Relaxed structures: R-3m YOF(0001) on Fm-3m CaTe(100)

5 cells of YOF(0001) on 3 of CaTe(100), with [10-10] along [001]; the film is strained by +0.8% and −3.0% in the plane and +1.3% along its normal. The learned potential PET-MAD placed the film on the substrate, for up to three pairs of terminations. DFT then relaxed up to 6 Å on each side of the interface, with the rest of the substrate held and the rest of the film rigid, and the same atoms of each slab alone.

The interface (18 Ca, 30 F, 30 O, 18 Te and 30 Y atoms), relaxed in r2SCAN+rVV10:
126
Lattice="4.497 4.497 0 -8.994 4.497 0 0 0 50.4" pbc="T T F"
Te -8.991 4.496 7.035
Te -4.494 4.496 7.035
Te 0.003 4.496 7.035
Ca -2.244 2.248 7.2
Ca -6.741 6.745 7.2
Ca -2.244 6.745 7.2
Ca -8.987 4.5 10.241
Ca -4.49 4.5 10.241
Ca 0.007 4.5 10.241
Te -2.246 2.25 10.292
Te -6.743 6.747 10.292
Te -2.246 6.747 10.292
Te 0 0 13.446
Ca -2.248 2.249 13.446
Ca 2.248 2.249 13.446
Te -4.497 4.497 13.446
Te 0 4.497 13.446
Ca -2.248 6.746 13.446
Ca 0 0 16.626
Te -2.248 2.249 16.626
Te 2.248 2.249 16.626
Ca -4.497 4.497 16.626
Ca 0 4.497 16.626
Te -2.248 6.746 16.626
Te 0.004 0.005 19.798
Ca -2.229 2.266 19.787
Ca 2.252 2.253 19.83
Te -4.486 4.525 19.802
Te 0.027 4.508 19.802
Ca -2.231 6.766 19.787
Ca 0.025 0.026 22.949
Te -2.171 2.274 22.933
Te -2.224 6.824 22.933
Ca 0.091 4.534 22.965
Ca -4.461 4.59 22.965
Te 2.26 2.261 23.149
F 0.054 0.057 25.333
F 0.587 4.183 25.265
F -4.813 5.087 25.264
F -2.709 2.821 25.856
F -1.68 6.289 25.856
Y 1.516 1.52 26.511
Y 2.403 5.187 26.57
Y -3.81 6.904 26.571
Y -4.727 3.308 26.749
Y -1.193 4.271 26.748
O 3.03 3.033 27.034
O -0.475 2.153 27.146
O -6.844 4.026 27.146
O -3.275 4.898 27.36
O 0.397 5.723 27.36
O 1.543 1.547 28.873
O 2.484 5.114 28.87
O -3.884 6.985 28.87
O -4.801 3.324 28.983
O -1.177 4.196 28.983
Y 3.045 3.049 29.432
Y -0.526 2.125 29.48
Y -6.873 3.975 29.48
Y -3.273 4.867 29.542
Y 0.366 5.725 29.541
F 0.048 0.052 30.567
F -2.655 2.714 30.576
F 0.972 3.638 30.559
F -5.36 5.473 30.559
F -1.786 6.343 30.576
F -0.593 2.109 31.926
F 3.005 3.009 31.926
F -6.888 3.908 31.926
F -3.291 4.808 31.926
F 0.307 5.707 31.926
Y 0.011 0.015 32.996
Y -2.687 2.713 32.996
Y 0.91 3.613 32.996
Y -5.386 5.412 32.996
Y -1.788 6.311 32.996
O 1.525 1.528 33.569
O -4.771 3.327 33.569
O -1.173 4.227 33.569
O 2.425 5.126 33.569
O -3.871 6.925 33.569
O 0.006 0.01 35.288
O -2.692 2.708 35.288
O 0.905 3.607 35.288
O -5.39 5.406 35.288
O -1.793 6.306 35.288
Y 1.52 1.524 35.862
Y -4.775 3.323 35.862
Y -1.178 4.222 35.862
Y 2.42 5.121 35.862
Y -3.876 6.92 35.862
F -0.574 2.127 36.931
F 3.024 3.026 36.931
F -6.87 3.926 36.931
F -3.272 4.825 36.931
F 0.325 5.725 36.931
F 1.506 1.51 38.283
F -4.79 3.309 38.283
F -1.192 4.208 38.283
F 2.405 5.107 38.283
F -3.89 6.906 38.283
Y -0.6 2.105 39.364
Y 2.998 3.004 39.364
Y -6.896 3.903 39.364
Y -3.298 4.803 39.364
Y 0.3 5.702 39.364
O 0.018 0.021 39.94
O -2.681 2.719 39.94
O 0.917 3.618 39.94
O -5.379 5.417 39.94
O -1.781 6.316 39.94
O -0.615 2.085 41.629
O 2.982 2.985 41.629
O -6.911 3.884 41.629
O -3.313 4.783 41.629
O 0.284 5.683 41.629
Y 0.003 0.005 42.216
Y -2.695 2.704 42.216
Y 0.903 3.603 42.216
Y -5.393 5.402 42.216
Y -1.795 6.301 42.216
F 1.485 1.488 43.305
F -4.811 3.287 43.305
F -1.213 4.186 43.305
F 2.384 5.086 43.305
F -3.912 6.885 43.305

The strained slab of R-3m YOF(0001) alone (30 F, 30 O and 30 Y atoms), relaxed in r2SCAN+rVV10:
90
Lattice="4.497 4.497 0 -8.994 4.497 0 0 0 32" pbc="T T F"
F 0.096 0.099 7.138
F -2.603 2.797 7.138
F 0.995 3.697 7.138
F -5.301 5.496 7.138
F -1.703 6.395 7.138
Y 1.576 1.58 8.226
Y -4.72 3.379 8.226
Y -1.122 4.278 8.226
Y 2.475 5.178 8.226
Y -3.82 6.976 8.226
O -0.504 2.199 8.807
O 3.094 3.098 8.807
O -6.799 3.997 8.807
O -3.202 4.897 8.807
O 0.396 5.796 8.807
O 1.559 1.563 10.494
O -4.737 3.362 10.494
O -1.139 4.261 10.494
O 2.459 5.161 10.494
O -3.837 6.96 10.494
Y -0.523 2.179 11.073
Y 3.075 3.079 11.073
Y -6.819 3.978 11.073
Y -3.221 4.877 11.073
Y 0.376 5.777 11.073
F 0.071 0.075 12.143
F -2.627 2.773 12.143
F 0.97 3.673 12.143
F -5.326 5.471 12.143
F -1.728 6.371 12.143
F -0.565 2.139 13.508
F 3.032 3.039 13.508
F -6.861 3.938 13.508
F -3.264 4.838 13.508
F 0.334 5.737 13.508
Y 0.038 0.045 14.578
Y -2.66 2.743 14.578
Y 0.937 3.643 14.578
Y -5.358 5.441 14.578
Y -1.761 6.341 14.578
O 1.552 1.558 15.151
O -4.743 3.357 15.151
O -1.146 4.256 15.151
O 2.452 5.156 15.151
O -3.844 6.955 15.151
O 0.033 0.04 16.87
O -2.665 2.738 16.87
O 0.932 3.637 16.87
O -5.363 5.436 16.87
O -1.766 6.336 16.87
Y 1.548 1.554 17.445
Y -4.748 3.353 17.445
Y -1.151 4.252 17.445
Y 2.447 5.151 17.445
Y -3.849 6.95 17.445
F -0.547 2.157 18.514
F 3.051 3.056 18.514
F -6.843 3.956 18.514
F -3.245 4.855 18.514
F 0.353 5.755 18.514
F 1.533 1.54 19.866
F -4.763 3.338 19.866
F -1.165 4.238 19.866
F 2.433 5.137 19.866
F -3.863 6.936 19.866
Y -0.573 2.135 20.946
Y 3.025 3.034 20.946
Y -6.869 3.933 20.946
Y -3.271 4.833 20.946
Y 0.327 5.732 20.946
O 0.045 0.05 21.523
O -2.653 2.749 21.523
O 0.944 3.648 21.523
O -5.352 5.447 21.523
O -1.754 6.346 21.523
O -0.588 2.115 23.211
O 3.01 3.014 23.211
O -6.884 3.914 23.211
O -3.286 4.813 23.211
O 0.311 5.713 23.211
Y 0.031 0.035 23.798
Y -2.668 2.733 23.798
Y 0.93 3.633 23.798
Y -5.366 5.432 23.798
Y -1.768 6.331 23.798
F 1.512 1.518 24.888
F -4.784 3.317 24.888
F -1.186 4.216 24.888
F 2.411 5.116 24.888
F -3.884 6.914 24.888
